Relaxed structures from a DFT study of these cases:
- Ga in place of one Al atom in the top plane of the Al-terminated RuAl(100) surface
- Ga in place of one Al atom 2.8 Å below the Al-terminated RuAl(100) surface
- Ga in place of one Al atom 5.8 Å below the Al-terminated RuAl(100) surface

They can include metastable forms, forms that only their symmetry keeps from distorting, and reference structures, such as a clean host or a free molecule. Many lattices were held, and may come from another functional. Learned potentials proposed many of the starting structures, and made any amorphous part.

A slab (39 Al, 1 Ga and 32 Ru atoms), relaxed in rev-vdW-DF2 with the first 24 atoms held:
72
Lattice="8.4615 0 0 0 8.4615 0 0 0 25.5" pbc="T T F"
Al 0 0 5.5
Al 4.231 0 5.5
Al 2.115 2.115 5.5
Al 6.346 2.115 5.5
Al 0 4.231 5.5
Al 4.231 4.231 5.5
Al 2.115 6.346 5.5
Al 6.346 6.346 5.5
Ru 2.115 0 6.996
Ru 6.346 0 6.996
Ru 0 2.115 6.996
Ru 4.231 2.115 6.996
Ru 2.115 4.231 6.996
Ru 6.346 4.231 6.996
Ru 0 6.346 6.996
Ru 4.231 6.346 6.996
Al 0 0 8.492
Al 4.231 0 8.492
Al 2.115 2.115 8.492
Al 6.346 2.115 8.492
Al 0 4.231 8.492
Al 4.231 4.231 8.492
Al 2.115 6.346 8.492
Al 6.346 6.346 8.492
Ru 2.115 0 9.987
Ru 6.346 0 9.987
Ru 0 2.116 9.987
Ru 4.23 2.116 9.987
Ru 2.115 4.231 9.987
Ru 6.346 4.231 9.987
Ru 0 6.347 9.987
Ru 4.23 6.347 9.987
Al -0.001 0.001 11.476
Al 4.23 0.001 11.477
Al 2.115 2.116 11.476
Al 6.345 2.116 11.476
Al -0.001 4.232 11.475
Al 4.23 4.232 11.476
Al 2.115 6.348 11.476
Al 6.345 6.347 11.476
Ru 2.112 0.002 12.969
Ru 6.347 0.002 12.968
Ru 4.229 2.119 12.969
Ru 8.46 2.117 12.967
Ru 2.114 4.232 12.968
Ru 6.345 4.232 12.968
Ru 4.229 6.345 12.968
Ru 8.46 6.348 12.968
Al 4.23 0.001 14.446
Al 8.46 4.233 14.449
Al 8.46 0.002 14.456
Al 2.115 2.116 14.452
Al 6.343 2.116 14.453
Al 4.229 4.233 14.456
Al 2.115 6.35 14.453
Al 6.343 6.35 14.453
Ru 2.12 0.002 16.014
Ru 6.338 0.002 16.016
Ru 4.229 2.111 16.014
Ru 8.46 2.118 16.007
Ru 2.114 4.233 16.007
Ru 6.345 4.233 16.008
Ru 8.46 6.348 16.007
Ru 4.229 6.355 16.016
Al 8.46 0.002 17.263
Al 2.106 2.125 17.267
Al 6.353 2.125 17.268
Al 4.23 4.232 17.264
Al 8.46 4.232 17.263
Al 2.106 6.34 17.268
Al 6.352 6.34 17.269
Ga 4.229 0.002 17.352

A slab (39 Al, 1 Ga and 32 Ru atoms), relaxed in rev-vdW-DF2 with the first 24 atoms held:
72
Lattice="8.4615 0 0 0 8.4615 0 0 0 25.5" pbc="T T F"
Al 0 0 5.5
Al 4.231 0 5.5
Al 2.115 2.115 5.5
Al 6.346 2.115 5.5
Al 0 4.231 5.5
Al 4.231 4.231 5.5
Al 2.115 6.346 5.5
Al 6.346 6.346 5.5
Ru 2.115 0 6.996
Ru 6.346 0 6.996
Ru 0 2.115 6.996
Ru 4.231 2.115 6.996
Ru 2.115 4.231 6.996
Ru 6.346 4.231 6.996
Ru 0 6.346 6.996
Ru 4.231 6.346 6.996
Al 0 0 8.492
Al 4.231 0 8.492
Al 2.115 2.115 8.492
Al 6.346 2.115 8.492
Al 0 4.231 8.492
Al 4.231 4.231 8.492
Al 2.115 6.346 8.492
Al 6.346 6.346 8.492
Ru 2.113 0 9.986
Ru 6.349 0 9.986
Ru 0 2.116 9.988
Ru 4.231 2.118 9.986
Ru 2.114 4.231 9.988
Ru 6.347 4.231 9.988
Ru 0 6.345 9.988
Ru 4.231 6.343 9.986
Al 0 0 11.48
Al 4.231 0 11.462
Al 2.117 2.114 11.477
Al 6.345 2.114 11.477
Al 0 4.231 11.48
Al 4.231 4.231 11.48
Al 2.117 6.347 11.477
Al 6.345 6.348 11.478
Ru 2.121 0 12.974
Ru 6.341 0 12.974
Ru 0 2.113 12.967
Ru 4.231 2.11 12.974
Ru 2.117 4.23 12.967
Ru 6.345 4.23 12.967
Ru 0 6.347 12.967
Ru 4.23 6.351 12.974
Al 0 0 14.455
Ga 4.231 0 14.466
Al 2.104 2.127 14.456
Al 6.358 2.127 14.455
Al 0 4.23 14.453
Al 4.231 4.23 14.455
Al 2.103 6.334 14.455
Al 6.358 6.334 14.455
Ru 6.344 -0.001 16.016
Ru 0 2.116 16.02
Ru 4.231 2.112 16.016
Ru 2.114 4.23 16.02
Ru 6.347 4.23 16.02
Ru 0 6.345 16.02
Ru 4.231 6.348 16.016
Ru 2.118 8.461 16.015
Al 0 -0.001 17.269
Al 4.231 -0.001 17.293
Al 2.118 2.113 17.275
Al 6.346 2.113 17.275
Al 0.001 4.23 17.279
Al 4.231 4.23 17.269
Al 2.117 6.346 17.275
Al 6.346 6.346 17.275

A slab (39 Al, 1 Ga and 32 Ru atoms), relaxed in rev-vdW-DF2 with the first 24 atoms held:
72
Lattice="8.4615 0 0 0 8.4615 0 0 0 25.5" pbc="T T F"
Al 0 0 5.5
Al 4.231 0 5.5
Al 2.115 2.115 5.5
Al 6.346 2.115 5.5
Al 0 4.231 5.5
Al 4.231 4.231 5.5
Al 2.115 6.346 5.5
Al 6.346 6.346 5.5
Ru 2.115 0 6.996
Ru 6.346 0 6.996
Ru 0 2.115 6.996
Ru 4.231 2.115 6.996
Ru 2.115 4.231 6.996
Ru 6.346 4.231 6.996
Ru 0 6.346 6.996
Ru 4.231 6.346 6.996
Al 0 0 8.492
Al 4.231 0 8.492
Al 2.115 2.115 8.492
Al 6.346 2.115 8.492
Al 0 4.231 8.492
Al 4.231 4.231 8.492
Al 2.115 6.346 8.492
Al 6.346 6.346 8.492
Ru 2.115 0.001 9.993
Ru 6.346 0.001 9.993
Ru -0.001 2.116 9.993
Ru 4.23 2.115 9.984
Ru 2.114 4.231 9.984
Ru 6.347 4.231 9.984
Ru 0 6.347 9.993
Ru 4.231 6.348 9.984
Al 4.23 0.001 11.48
Ga 8.461 0.001 11.479
Al 2.127 2.129 11.479
Al 6.332 2.129 11.48
Al 4.229 4.232 11.48
Al 8.46 4.232 11.48
Al 2.128 6.334 11.479
Al 6.332 6.334 11.48
Ru 2.112 0.001 12.969
Ru 6.346 0.002 12.969
Ru 4.228 2.116 12.978
Ru 8.46 2.116 12.969
Ru 2.112 4.233 12.978
Ru 6.345 4.233 12.978
Ru 4.229 6.35 12.978
Ru 8.46 6.349 12.969
Al 4.229 0.002 14.461
Al 8.459 0.002 14.472
Al 2.111 2.116 14.461
Al 6.346 2.115 14.461
Al 4.228 4.233 14.46
Al 8.459 4.233 14.461
Al 2.111 6.35 14.461
Al 6.346 6.35 14.461
Ru 2.114 0.002 16.022
Ru 6.343 0.002 16.022
Ru 4.229 2.117 16.021
Ru 8.46 2.118 16.022
Ru 2.113 4.233 16.021
Ru 6.344 4.233 16.021
Ru 4.229 6.348 16.021
Ru 8.459 6.347 16.022
Al 4.23 0.001 17.28
Al 8.461 0.001 17.281
Al 2.115 2.117 17.28
Al 6.345 2.117 17.28
Al 4.23 4.232 17.279
Al 8.46 4.232 17.28
Al 2.115 6.347 17.28
Al 6.345 6.347 17.28
